Relaxed point defects in AlGeO3 (P-31m)

Each is one defect in a periodic cell, named by the atoms that it adds and removes. Nearby atoms may have rearranged, and its site needn't be the most stable one. Unless it was free, the lattice is the bulk crystal's, which may come from another functional.

One Al vacancy (Al15Ge16O48, charge +1), loosely relaxed in r2SCAN:
79
Lattice="-4.8216 -8.3513 0 -9.6432 0 0 0 0 -11.5696" pbc="T T T"
Al -9.645 -5.588 -11.564
Al -12.132 -6.916 -11.539
O -3.243 -2.751 -10.55
O -5.675 -6.967 -10.472
O -10.475 -6.924 -10.543
O -8.068 -5.627 -10.521
O -10.357 -4.174 -10.522
O -5.599 -4.156 -10.517
O -8.082 -2.722 -10.535
O -10.488 -1.475 -10.533
O -5.645 -1.472 -10.542
O -7.97 -0.021 -10.51
O -3.135 0.001 -10.532
O -12.82 -5.647 -10.415
Ge -12.039 -4.179 -9.9
Ge -7.24 -4.173 -9.914
Ge -9.645 -0.026 -9.899
Ge -4.815 -0.014 -9.9
Ge -7.225 -4.176 -7.468
Ge -2.408 -4.168 -7.469
Ge -9.641 0 -7.461
Ge -4.819 -0.002 -7.49
O -13.626 -6.906 -6.817
O -8.804 -6.905 -6.829
O -11.218 -5.613 -6.82
O -6.396 -5.62 -6.816
O -8.898 -4.174 -6.827
O -4.077 -4.173 -6.817
O -11.213 -2.722 -6.813
O -6.393 -2.729 -6.826
O -8.804 -1.442 -6.812
O -3.983 -1.444 -6.82
O -6.49 0.001 -6.826
O -1.665 -0.001 -6.816
Al -12.041 -6.96 -5.788
Al -7.239 -6.964 -5.785
Al -9.641 -5.578 -5.791
Al -4.816 -5.566 -5.785
Al -9.637 -2.78 -5.785
Al -4.815 -2.773 -5.783
Al -7.22 -1.385 -5.786
Al -2.418 -1.386 -5.779
O -10.475 -6.903 -4.751
O -5.654 -6.905 -4.754
O -12.884 -5.622 -4.753
O -8.064 -5.617 -4.756
O -10.374 -4.175 -4.755
O -5.561 -4.173 -4.756
O -8.06 -2.729 -4.76
O -12.791 -8.349 -4.745
O -7.971 -8.349 -4.742
O -3.238 -2.734 -4.749
O -10.475 -1.445 -4.742
O -5.655 -1.447 -4.746
Ge -9.644 -8.349 -4.084
Ge -4.817 -8.345 -4.106
Ge -12.046 -4.178 -4.103
Ge -7.23 -4.174 -4.107
Ge -9.651 -8.345 -1.665
Ge -7.252 -4.17 -1.672
Ge -2.406 -4.167 -1.664
Ge -9.642 -0.014 -1.655
O -6.462 -5.621 -1.113
O -4.067 -4.115 -1.146
O -6.411 -2.724 -1.057
O -1.675 -0.007 -1.053
O -11.33 -8.334 -1.026
O -13.634 -6.954 -1.04
O -8.798 -6.899 -1.036
O -11.233 -5.615 -1.018
O -8.929 -4.176 -1.038
O -11.201 -2.713 -1.047
O -8.805 -1.468 -1.036
O -3.999 -1.441 -1.027
Al -7.15 -6.916 -0.004
Al -4.822 -2.879 -0.026
Al -9.647 -2.789 -0.001
Al -7.222 -1.39 0.001
Al -2.428 -1.39 -0.006

One Al vacancy (Al15Ge16O48, charge +3), loosely relaxed in r2SCAN:
79
Lattice="-4.8216 -8.3513 0 -9.6432 0 0 0 0 -11.5696" pbc="T T T"
Al -7.223 -1.39 -11.568
Al -12.148 -6.91 -11.545
O -10.484 -6.926 -10.556
O -7.962 -8.344 -10.537
O -5.624 -6.972 -10.514
O -8.069 -5.634 -10.522
O -10.358 -4.175 -10.528
O -5.618 -4.184 -10.536
O -8.08 -2.722 -10.538
O -3.243 -2.748 -10.547
O -10.487 -1.477 -10.533
O -5.643 -1.472 -10.54
O -7.961 -0.015 -10.509
O -12.843 -5.608 -10.45
Ge -12.031 -4.167 -9.905
Ge -7.251 -4.173 -9.915
Ge -9.636 -0.038 -9.901
Ge -4.818 -0.011 -9.922
Ge -4.821 -8.349 -7.452
Ge -12.051 -4.176 -7.452
Ge -7.226 -4.175 -7.456
Ge -4.819 -0.002 -7.467
O -13.627 -6.906 -6.818
O -8.806 -6.908 -6.824
O -11.217 -5.618 -6.818
O -6.397 -5.619 -6.816
O -8.899 -4.175 -6.824
O -4.075 -4.174 -6.818
O -11.217 -2.729 -6.816
O -6.394 -2.728 -6.824
O -8.808 -1.441 -6.814
O -3.986 -1.442 -6.817
O -6.487 0 -6.822
O -1.669 -0.001 -6.818
Al -12.049 -6.96 -5.786
Al -7.231 -6.96 -5.785
Al -9.64 -5.572 -5.788
Al -4.82 -5.568 -5.785
Al -9.637 -2.78 -5.785
Al -4.819 -2.78 -5.785
Al -7.228 -1.39 -5.786
Al -2.412 -1.388 -5.782
O -10.474 -6.908 -4.753
O -5.653 -6.908 -4.754
O -12.884 -5.62 -4.752
O -8.066 -5.621 -4.752
O -10.381 -4.175 -4.754
O -5.561 -4.174 -4.754
O -8.061 -2.733 -4.758
O -3.24 -2.731 -4.752
O -7.974 -8.35 -4.746
O -10.475 -1.445 -4.746
O -5.653 -1.444 -4.749
O -7.969 0 -4.748
Ge -14.46 -8.347 -4.114
Ge -9.643 -8.35 -4.104
Ge -12.052 -4.175 -4.118
Ge -7.229 -4.177 -4.119
Ge -12.035 -4.166 -1.663
Ge -7.258 -4.156 -1.668
Ge -9.647 -0.024 -1.656
Ge -9.65 -8.348 -1.647
O -6.437 -5.572 -1.068
O -4.045 -4.147 -1.12
O -6.401 -2.718 -1.056
O -1.679 -0.005 -1.051
O -11.328 -8.332 -1.028
O -4.024 -6.956 -1.021
O -8.795 -6.905 -1.036
O -11.233 -5.616 -1.021
O -8.93 -4.174 -1.037
O -11.203 -2.714 -1.041
O -8.805 -1.467 -1.031
O -4.006 -1.445 -1.012
Al -7.132 -6.905 -0.004
Al -9.643 -5.585 -0.001
Al -4.823 -2.896 -0.02
Al -9.642 -2.787 0
Al -2.422 -1.389 0

One Al vacancy (Al15Ge16O48, charge -1, atomic moments summing to 1.7 μB), loosely relaxed in r2SCAN:
79
Lattice="-4.8216 -8.3513 0 -9.6432 0 0 0 0 -11.5696" pbc="T T T"
Al -12.14 -6.909 -11.553
O -7.966 -8.35 -10.532
O -10.478 -6.915 -10.536
O -8.067 -5.62 -10.533
O -10.354 -4.172 -10.523
O -5.588 -4.127 -10.469
O -8.084 -2.714 -10.525
O -3.243 -2.742 -10.543
O -10.488 -1.476 -10.525
O -5.651 -1.465 -10.536
O -7.98 -0.009 -10.53
O -5.713 -6.965 -10.424
O -12.817 -5.644 -10.428
Ge -12.037 -4.179 -9.889
Ge -7.246 -4.17 -9.89
Ge -9.65 -0.02 -9.881
Ge -4.818 -0.009 -9.903
Ge -12.05 -4.171 -7.483
Ge -7.23 -4.177 -7.481
Ge -9.637 -0.005 -7.483
Ge -4.819 -0.003 -7.498
O -13.627 -6.909 -6.815
O -8.805 -6.908 -6.826
O -11.216 -5.622 -6.822
O -6.396 -5.623 -6.819
O -8.903 -4.177 -6.825
O -4.077 -4.175 -6.818
O -11.214 -2.725 -6.816
O -6.392 -2.728 -6.826
O -8.802 -1.449 -6.813
O -3.983 -1.447 -6.822
O -6.488 -0.001 -6.824
O -1.667 -0.002 -6.817
Al -12.05 -6.96 -5.786
Al -7.231 -6.961 -5.785
Al -9.64 -5.572 -5.788
Al -4.818 -5.568 -5.785
Al -9.639 -2.783 -5.785
Al -4.818 -2.784 -5.784
Al -7.227 -1.391 -5.785
Al -2.41 -1.391 -5.782
O -5.655 -6.907 -4.751
O -12.884 -5.623 -4.752
O -8.066 -5.623 -4.753
O -10.375 -4.177 -4.753
O -5.561 -4.175 -4.755
O -8.065 -2.726 -4.757
O -10.475 -6.906 -4.748
O -3.241 -2.73 -4.748
O -10.477 -1.45 -4.745
O -5.653 -1.447 -4.746
O -7.967 -0.001 -4.744
O -3.15 0 -4.744
Ge -12.046 -4.179 -4.086
Ge -7.232 -4.172 -4.09
Ge -9.641 -0.001 -4.087
Ge -4.82 0 -4.072
Ge -9.648 -8.347 -1.666
Ge -7.251 -4.175 -1.687
Ge -2.402 -4.163 -1.682
Ge -9.642 -0.017 -1.681
O -13.599 -6.955 -1.099
O -6.476 -5.642 -1.145
O -4.062 -4.104 -1.144
O -11.324 -8.341 -1.032
O -8.802 -6.902 -1.038
O -11.227 -5.616 -1.028
O -8.931 -4.173 -1.045
O -11.199 -2.708 -1.048
O -6.406 -2.734 -1.04
O -8.801 -1.471 -1.044
O -3.993 -1.444 -1.033
O -1.665 -0.003 -1.037
Al -7.137 -6.906 -0.001
Al -9.644 -5.581 0
Al -4.819 -2.886 -0.017
Al -9.644 -2.786 0
Al -7.225 -1.39 0
Al -2.42 -1.388 -0.001

One Al vacancy (Al15Ge16O48, charge -3), loosely relaxed in r2SCAN:
79
Lattice="-4.8216 -8.3513 0 -9.6432 0 0 0 0 -11.5696" pbc="T T T"
O -8.061 -5.602 -10.552
O -3.228 -2.748 -10.554
O -7.996 -0.007 -10.553
O -10.475 -6.906 -10.538
O -10.354 -4.169 -10.516
O -8.089 -2.71 -10.517
O -10.484 -1.477 -10.516
O -5.658 -1.446 -10.538
O -3.152 -0.005 -10.539
O -5.765 -6.953 -10.354
O -12.794 -5.696 -10.35
O -5.545 -4.058 -10.348
Ge -4.851 -8.335 -9.902
Ge -12.054 -4.212 -9.905
Ge -7.201 -4.161 -9.905
Ge -4.821 -0.002 -9.933
Ge -7.24 -4.18 -7.507
Ge -2.408 -4.167 -7.507
Ge -9.635 -0.007 -7.51
Ge -4.82 -0.001 -7.513
O -13.63 -6.911 -6.814
O -8.808 -6.909 -6.823
O -11.217 -5.622 -6.818
O -6.4 -5.619 -6.812
O -8.908 -4.178 -6.815
O -4.075 -4.176 -6.813
O -11.215 -2.725 -6.814
O -6.397 -2.731 -6.819
O -8.804 -1.452 -6.814
O -3.987 -1.446 -6.821
O -6.488 -0.001 -6.822
O -1.668 -0.002 -6.819
Al -12.058 -6.958 -5.786
Al -7.227 -6.958 -5.785
Al -9.642 -5.567 -5.785
Al -4.82 -5.569 -5.785
Al -9.641 -2.785 -5.785
Al -4.82 -2.79 -5.785
Al -7.233 -1.395 -5.785
Al -2.408 -1.394 -5.785
O -5.654 -6.911 -4.758
O -12.885 -5.62 -4.757
O -8.067 -5.622 -4.75
O -10.377 -4.178 -4.755
O -5.565 -4.176 -4.757
O -8.068 -2.725 -4.755
O -3.243 -2.731 -4.751
O -10.481 -1.453 -4.755
O -7.972 -0.002 -4.751
O -10.476 -6.909 -4.749
O -5.654 -1.445 -4.748
O -3.153 -0.001 -4.748
Ge -12.044 -4.181 -4.061
Ge -7.232 -4.168 -4.062
Ge -4.82 -0.001 -4.058
Ge -0.006 -0.008 -4.063
Ge -14.434 -8.335 -1.665
Ge -7.231 -4.213 -1.665
Ge -2.441 -4.161 -1.667
Ge -4.821 -0.003 -1.637
O -13.518 -6.953 -1.221
O -6.49 -5.696 -1.217
O -4.095 -4.06 -1.219
O -8.931 -4.17 -1.054
O -11.196 -2.711 -1.054
O -8.8 -1.478 -1.053
O -8.811 -6.907 -1.031
O -11.225 -5.602 -1.016
O -6.412 -2.75 -1.016
O -3.983 -1.447 -1.033
O -6.49 -0.006 -1.032
O -1.647 -0.009 -1.018
Al -12.192 -6.882 0.001
Al -7.096 -6.883 0
Al -9.643 -5.575 0
Al -4.82 -2.946 0
Al -9.642 -2.786 0
Al -7.226 -1.391 0
Al -2.415 -1.392 -0.001

One Al vacancy (Al15Ge16O48, charge -2, atomic moments summing to 0.9 μB), loosely relaxed in r2SCAN:
79
Lattice="-4.8216 -8.3513 0 -9.6432 0 0 0 0 -11.5696" pbc="T T T"
Al -12.171 -6.893 -11.562
O -3.237 -2.75 -10.551
O -10.473 -6.91 -10.541
O -8.061 -5.608 -10.549
O -10.356 -4.171 -10.52
O -8.087 -2.712 -10.52
O -10.486 -1.474 -10.52
O -5.653 -1.457 -10.539
O -7.989 -0.008 -10.543
O -3.145 -0.001 -10.534
O -5.754 -6.954 -10.359
O -12.801 -5.684 -10.366
O -5.566 -4.09 -10.396
Ge -12.046 -4.198 -9.892
Ge -7.225 -4.164 -9.89
Ge -4.82 -0.006 -9.917
Ge -0.015 -0.002 -9.888
Ge -7.236 -4.178 -7.495
Ge -2.407 -4.168 -7.496
Ge -9.636 -0.007 -7.494
Ge -4.82 -0.002 -7.501
O -13.629 -6.91 -6.814
O -8.806 -6.908 -6.825
O -11.216 -5.622 -6.82
O -6.398 -5.621 -6.815
O -8.905 -4.178 -6.819
O -4.075 -4.176 -6.816
O -11.214 -2.724 -6.815
O -6.394 -2.729 -6.822
O -8.802 -1.452 -6.813
O -3.985 -1.446 -6.822
O -6.489 -0.001 -6.823
O -1.667 -0.002 -6.818
Al -12.054 -6.958 -5.786
Al -7.228 -6.959 -5.785
Al -9.641 -5.568 -5.787
Al -4.819 -5.568 -5.785
Al -9.64 -2.785 -5.785
Al -4.818 -2.788 -5.785
Al -7.23 -1.393 -5.785
Al -2.408 -1.394 -5.783
O -5.653 -6.91 -4.754
O -12.884 -5.621 -4.755
O -8.066 -5.623 -4.751
O -10.375 -4.178 -4.756
O -5.564 -4.176 -4.756
O -8.066 -2.725 -4.756
O -3.242 -2.731 -4.751
O -10.479 -1.452 -4.751
O -10.476 -6.907 -4.748
O -5.653 -1.447 -4.746
O -7.97 -0.001 -4.748
O -3.151 -0.001 -4.745
Ge -12.043 -4.18 -4.074
Ge -7.232 -4.17 -4.077
Ge -9.645 -0.006 -4.076
Ge -4.82 -0.001 -4.07
Ge -9.644 -8.349 -1.653
Ge -7.238 -4.192 -1.681
Ge -2.427 -4.161 -1.678
Ge -9.627 -0.003 -1.679
O -13.557 -6.955 -1.169
O -6.481 -5.683 -1.205
O -4.093 -4.067 -1.212
O -8.927 -4.172 -1.051
O -11.199 -2.711 -1.051
O -11.317 -8.347 -1.03
O -8.802 -6.901 -1.037
O -11.23 -5.607 -1.019
O -6.41 -2.742 -1.026
O -8.8 -1.475 -1.049
O -3.987 -1.442 -1.029
O -1.652 -0.004 -1.02
Al -7.113 -6.893 0.001
Al -9.644 -5.574 -0.001
Al -4.821 -2.924 -0.009
Al -9.643 -2.786 0
Al -7.227 -1.391 0
Al -2.416 -1.393 -0.001

One Ge vacancy (Al16Ge15O48, charge +2), loosely relaxed in r2SCAN:
79
Lattice="-4.8216 -8.3513 0 -9.6432 0 0 0 0 -11.5696" pbc="T T T"
Al -12.063 -6.965 -11.54
Al -7.228 -6.956 -11.539
Al -4.828 -5.569 -11.541
Al -9.643 -2.773 -11.54
Al -7.24 -1.391 -11.545
Al -2.398 -1.387 -11.533
O -7.997 -8.347 -10.541
O -10.477 -6.902 -10.525
O -5.754 -6.736 -10.497
O -8.086 -5.607 -10.539
O -3.237 -5.597 -10.546
O -10.392 -4.183 -10.541
O -5.565 -4.153 -10.536
O -8.054 -2.753 -10.548
O -3.253 -2.732 -10.527
O -10.546 -1.576 -10.496
O -5.649 -1.442 -10.542
O -7.835 -0.006 -10.495
Ge -9.64 -8.349 -9.878
Ge -7.235 -4.173 -9.88
Ge -2.414 -4.176 -9.88
Ge -12.055 -4.182 -7.477
Ge -7.231 -4.177 -7.478
Ge -4.815 -0.002 -7.477
Ge -9.641 -0.003 -7.231
O -13.608 -6.874 -6.945
O -8.786 -1.484 -6.944
O -1.708 -0.003 -6.945
O -8.807 -6.904 -6.821
O -11.215 -5.622 -6.819
O -6.401 -5.615 -6.808
O -8.899 -4.184 -6.817
O -4.082 -4.176 -6.821
O -11.221 -2.739 -6.819
O -6.391 -2.736 -6.817
O -3.988 -1.45 -6.82
O -6.482 -0.003 -6.82
Al -12.026 -6.96 -5.797
Al -7.244 -6.942 -5.795
Al -9.643 -5.571 -5.782
Al -4.831 -5.549 -5.795
Al -9.653 -2.81 -5.798
Al -4.818 -2.785 -5.782
Al -7.204 -1.396 -5.798
Al -2.424 -1.416 -5.797
O -5.632 -6.947 -4.83
O -12.898 -5.644 -4.774
O -8.075 -2.715 -4.778
O -10.455 -1.412 -4.832
O -8.015 -0.003 -4.832
O -3.127 -0.003 -4.775
O -10.47 -6.912 -4.742
O -8.068 -5.621 -4.734
O -10.387 -4.182 -4.74
O -5.563 -4.174 -4.735
O -3.243 -2.74 -4.742
O -5.65 -1.446 -4.74
Ge -12.062 -4.197 -4.105
Ge -7.241 -4.16 -4.11
Ge -9.641 -0.004 -4.058
Ge -4.799 -0.003 -4.105
Ge -7.244 -4.157 -1.682
Ge -2.415 -4.181 -1.682
Ge -4.813 0 -1.681
Ge -9.642 -0.005 -1.608
O -11.305 -8.346 -1.065
O -6.409 -5.603 -1.071
O -6.395 -2.717 -1.051
O -1.584 -2.733 -1.064
O -6.48 -8.346 -0.977
O -8.804 -6.903 -1.035
O -3.999 -6.914 -0.977
O -11.225 -5.626 -1.038
O -8.916 -4.168 -1.049
O -4.085 -4.178 -1.038
O -8.809 -1.446 -0.999
O -3.977 -1.443 -1.034
Al -9.649 -5.567 -0.028
Al -4.82 -2.78 -0.028

One Ge vacancy (Al16Ge15O48, charge -2, atomic moments summing to 1.5 μB), loosely relaxed in r2SCAN:
79
Lattice="-4.8216 -8.3513 0 -9.6432 0 0 0 0 -11.5696" pbc="T T T"
O -5.646 -6.922 -10.611
O -0.824 -1.429 -10.612
O -7.992 0 -10.612
O -10.486 -6.888 -10.523
O -8.077 -5.636 -10.522
O -3.221 -5.58 -10.52
O -10.364 -4.176 -10.522
O -5.544 -4.173 -10.522
O -8.042 -2.772 -10.523
O -3.256 -2.713 -10.523
O -5.664 -1.463 -10.522
O -3.2 0 -10.521
Ge -12.039 -4.151 -9.892
Ge -7.218 -4.2 -9.886
Ge -4.849 0 -9.891
Ge 0 0 -7.573
Ge -7.231 -4.177 -7.488
Ge -2.41 -4.174 -7.482
Ge -4.823 0.001 -7.484
O -8.807 -6.901 -6.826
O -3.984 -6.902 -6.836
O -11.216 -5.624 -6.825
O -6.399 -5.618 -6.81
O -8.904 -4.177 -6.826
O -4.084 -4.174 -6.826
O -6.394 -2.728 -6.826
O -1.576 -2.732 -6.811
O -8.806 -1.449 -6.834
O -3.986 -1.449 -6.825
O -6.488 0 -6.81
O -1.674 0 -6.836
Al -12.069 -6.968 -5.787
Al -7.216 -6.968 -5.787
Al -9.643 -5.567 -5.787
Al -4.822 -5.586 -5.787
Al -9.642 -2.766 -5.787
Al -4.821 -2.783 -5.787
Al -7.248 -1.383 -5.787
Al -2.395 -1.383 -5.787
O -3.245 -5.619 -4.764
O -8.065 -2.733 -4.765
O -3.154 0.001 -4.764
O -10.478 -6.901 -4.749
O -5.658 -6.903 -4.74
O -8.07 -5.623 -4.748
O -10.38 -4.177 -4.748
O -5.559 -4.174 -4.749
O -3.249 -2.727 -4.749
O -5.656 -1.45 -4.748
O -0.837 -1.45 -4.739
O -7.969 0 -4.738
Ge -7.233 -4.174 -4.089
Ge -2.411 -4.177 -4.092
Ge -4.819 0 -4.09
Ge 0.001 0 -4.001
Ge -7.246 -4.151 -1.684
Ge -2.424 -4.2 -1.682
Ge -4.792 0.001 -1.684
O -8.799 -6.887 -1.052
O -11.207 -5.637 -1.051
O -6.422 -5.578 -1.051
O -8.92 -4.177 -1.052
O -4.099 -4.174 -1.052
O -1.599 -2.771 -1.054
O -6.386 -2.714 -1.052
O -3.978 -1.463 -1.051
O -6.442 0 -1.053
O -3.995 -6.921 -0.963
O -8.818 -1.428 -0.963
O -1.65 0 -0.964
Ge -4.821 -8.35 -0.003
Al -12.065 -6.966 -0.002
Al -7.219 -6.966 -0.002
Al -9.642 -5.567 -0.002
Al -4.821 -5.582 -0.002
Al -9.642 -2.769 -0.003
Al -4.821 -2.784 -0.002
Al -7.244 -1.385 -0.003
Al -2.398 -1.385 -0.003

One Ge vacancy (Al16Ge15O48, charge -4), loosely relaxed in r2SCAN:
79
Lattice="-4.8216 -8.3513 0 -9.6432 0 0 0 0 -11.5696" pbc="T T T"
O -5.652 -6.912 -10.629
O -0.831 -1.441 -10.631
O -7.977 0 -10.631
O -10.483 -6.888 -10.523
O -8.081 -5.635 -10.521
O -3.216 -5.571 -10.526
O -10.366 -4.179 -10.523
O -5.544 -4.17 -10.521
O -8.039 -2.78 -10.531
O -3.257 -2.716 -10.523
O -5.662 -1.463 -10.524
O -3.21 -0.001 -10.526
Ge -12.039 -4.151 -9.866
Ge -7.219 -4.199 -9.869
Ge -4.849 0 -9.866
Ge -4.822 -8.349 -7.782
Ge -7.244 -4.155 -7.463
Ge -2.422 -4.196 -7.465
Ge -4.797 0.001 -7.465
O -8.805 -6.889 -6.828
O -3.963 -6.864 -6.822
O -11.206 -5.632 -6.826
O -6.413 -5.594 -6.831
O -8.918 -4.181 -6.828
O -4.095 -4.17 -6.827
O -1.591 -2.756 -6.834
O -6.384 -2.718 -6.828
O -8.785 -1.485 -6.822
O -3.983 -1.462 -6.827
O -6.459 0 -6.833
O -1.716 0.001 -6.822
Al -12.114 -6.994 -5.787
Al -7.171 -6.994 -5.787
Al -9.642 -5.567 -5.787
Al -4.821 -5.638 -5.786
Al -4.821 -2.784 -5.787
Al -9.643 -2.712 -5.788
Al -7.293 -1.356 -5.788
Al -2.349 -1.357 -5.788
O -5.678 -6.866 -4.753
O -0.858 -1.486 -4.753
O -7.926 0.001 -4.753
O -10.48 -6.889 -4.747
O -8.08 -5.632 -4.746
O -3.23 -5.595 -4.741
O -10.368 -4.181 -4.747
O -5.547 -4.169 -4.746
O -8.051 -2.757 -4.744
O -3.257 -2.718 -4.747
O -5.659 -1.462 -4.747
O -3.182 0 -4.742
Ge -7.22 -4.195 -4.11
Ge -2.398 -4.155 -4.112
Ge -4.844 0 -4.112
Ge -9.642 -0.001 -3.793
Ge -9.614 -8.35 -1.706
Ge -7.246 -4.153 -1.706
Ge -2.425 -4.199 -1.705
O -8.802 -6.887 -1.051
O -11.207 -5.634 -1.051
O -8.92 -4.181 -1.053
O -4.098 -4.171 -1.05
O -6.384 -2.716 -1.053
O -3.981 -1.463 -1.051
O -6.426 -5.572 -1.043
O -1.605 -2.78 -1.047
O -6.432 0.001 -1.048
O -6.485 -8.35 -0.942
O -3.989 -6.909 -0.943
O -8.811 -1.441 -0.949
Al -12.064 -6.965 -0.002
Al -7.221 -6.966 0
Al -9.643 -5.567 -0.002
Al -4.821 -5.58 0
Al -9.641 -2.77 -0.003
Al -4.821 -2.784 -0.002
Al -7.244 -1.385 -0.006
Al -2.399 -1.386 -0.002
Ge -9.641 -0.001 -0.003

One Ge vacancy (Al16Ge15O48, charge +1, atomic moments summing to 2.5 μB), loosely relaxed in r2SCAN:
79
Lattice="-4.8216 -8.3513 0 -9.6432 0 0 0 0 -11.5696" pbc="T T T"
Al -12.035 -6.945 -11.557
Al -7.255 -6.946 -11.556
Al -4.822 -5.542 -11.557
Al -9.643 -2.808 -11.551
Al -7.212 -1.404 -11.55
Al -2.433 -1.401 -11.557
O -12.675 -8.349 -10.493
O -7.985 -8.35 -10.542
O -10.479 -6.904 -10.521
O -5.721 -6.794 -10.492
O -8.072 -5.62 -10.523
O -3.242 -5.612 -10.542
O -10.385 -4.179 -10.522
O -5.562 -4.172 -10.523
O -8.063 -2.738 -10.535
O -3.247 -2.729 -10.521
O -0.897 -1.551 -10.494
O -5.653 -1.447 -10.522
Ge -9.63 -8.35 -9.882
Ge -7.238 -4.166 -9.884
Ge -2.418 -4.187 -9.882
Ge -7.233 -4.175 -7.483
Ge -2.412 -4.179 -7.485
Ge -4.819 -0.001 -7.485
Ge 0 -0.001 -7.202
O -13.608 -6.87 -6.947
O -8.787 -1.483 -6.948
O -1.711 -0.001 -6.947
O -8.81 -6.902 -6.826
O -11.214 -5.622 -6.826
O -6.397 -5.622 -6.823
O -8.903 -4.181 -6.825
O -4.082 -4.173 -6.826
O -11.219 -2.732 -6.825
O -6.392 -2.731 -6.826
O -3.99 -1.451 -6.826
O -6.49 -0.001 -6.824
Al -12.019 -6.954 -5.797
Al -7.255 -6.934 -5.796
Al -9.642 -5.569 -5.782
Al -4.833 -5.535 -5.796
Al -9.654 -2.818 -5.797
Al -4.821 -2.785 -5.782
Al -7.198 -1.4 -5.797
Al -2.433 -1.42 -5.797
O -5.633 -6.947 -4.832
O -3.259 -5.646 -4.779
O -8.08 -2.707 -4.779
O -10.454 -1.407 -4.832
O -8.02 -0.001 -4.833
O -3.124 -0.001 -4.779
O -10.472 -6.91 -4.745
O -8.067 -5.616 -4.742
O -10.39 -4.18 -4.744
O -5.568 -4.173 -4.743
O -3.245 -2.738 -4.745
O -5.65 -1.444 -4.744
Ge -12.065 -4.197 -4.093
Ge -7.244 -4.156 -4.093
Ge -9.642 -0.002 -4.057
Ge -4.797 -0.001 -4.093
Ge -9.643 -8.35 -1.692
Ge -7.235 -4.171 -1.69
Ge -2.412 -4.175 -1.692
Ge -4.822 -8.35 -1.633
O -11.217 -5.626 -1.05
O -6.397 -5.622 -1.071
O -1.574 -2.726 -1.069
O -3.984 -1.45 -1.05
O -6.495 0 -1.069
O -8.807 -6.899 -1.049
O -8.909 -4.173 -1.049
O -4.087 -4.173 -1.049
O -6.396 -2.722 -1.049
O -6.454 -8.348 -0.934
O -4.007 -6.935 -0.935
O -8.831 -1.407 -0.922
Al -9.645 -5.567 -0.018
Al -4.821 -2.782 -0.018

One Ge vacancy (Al16Ge15O48, charge -1, atomic moments summing to 0.7 μB), loosely relaxed in r2SCAN:
79
Lattice="-4.8216 -8.3513 0 -9.6432 0 0 0 0 -11.5696" pbc="T T T"
O -12.823 -8.35 -10.606
O -5.641 -6.931 -10.609
O -0.82 -1.421 -10.607
O -10.485 -6.889 -10.523
O -8.076 -5.636 -10.521
O -3.225 -5.586 -10.521
O -10.366 -4.176 -10.522
O -5.545 -4.174 -10.521
O -8.045 -2.767 -10.524
O -3.254 -2.715 -10.523
O -5.664 -1.462 -10.522
O -3.192 0.001 -10.522
Ge -7.219 -4.197 -9.892
Ge -2.398 -4.154 -9.894
Ge -4.845 0 -9.894
Ge -7.228 -4.183 -7.49
Ge -2.406 -4.168 -7.49
Ge -4.83 0.001 -7.489
Ge 0.001 0 -7.526
O -8.81 -6.904 -6.827
O -3.99 -6.913 -6.846
O -11.217 -5.62 -6.826
O -6.394 -5.627 -6.803
O -8.901 -4.178 -6.827
O -4.08 -4.174 -6.827
O -11.214 -2.723 -6.803
O -6.395 -2.731 -6.827
O -8.813 -1.437 -6.843
O -3.988 -1.446 -6.826
O -6.498 -0.001 -6.803
O -1.661 0 -6.846
Al -12.048 -6.956 -5.787
Al -7.237 -6.955 -5.787
Al -9.643 -5.567 -5.787
Al -4.822 -5.561 -5.787
Al -9.642 -2.79 -5.787
Al -4.821 -2.784 -5.788
Al -7.227 -1.395 -5.787
Al -2.415 -1.395 -5.787
O -3.25 -5.628 -4.772
O -8.07 -2.724 -4.772
O -3.144 0.001 -4.772
O -10.476 -6.904 -4.749
O -5.65 -6.915 -4.733
O -8.069 -5.62 -4.748
O -10.384 -4.178 -4.748
O -5.562 -4.173 -4.748
O -3.247 -2.731 -4.749
O -5.654 -1.447 -4.747
O -0.83 -1.438 -4.73
O -7.983 0 -4.73
Ge -7.236 -4.168 -4.085
Ge -2.414 -4.183 -4.086
Ge -4.813 0 -4.087
Ge 0 0 -4.045
Ge -7.244 -4.153 -1.681
Ge -2.423 -4.197 -1.679
Ge -4.796 0.001 -1.679
O -8.8 -6.889 -1.052
O -11.209 -5.636 -1.051
O -6.419 -5.583 -1.05
O -8.919 -4.177 -1.053
O -4.097 -4.174 -1.051
O -1.595 -2.765 -1.053
O -6.387 -2.715 -1.053
O -3.979 -1.461 -1.051
O -6.45 0 -1.052
O -13.643 -6.929 -0.967
O -8.822 -1.42 -0.965
O -1.64 0 -0.968
Al -12.058 -6.961 -0.002
Al -7.226 -6.961 -0.002
Al -9.642 -5.567 -0.002
Al -4.822 -5.573 -0.002
Al -9.641 -2.777 -0.002
Al -4.821 -2.784 -0.002
Al -7.238 -1.39 -0.002
Al -2.406 -1.389 -0.002
Ge 0.001 0.001 -0.002
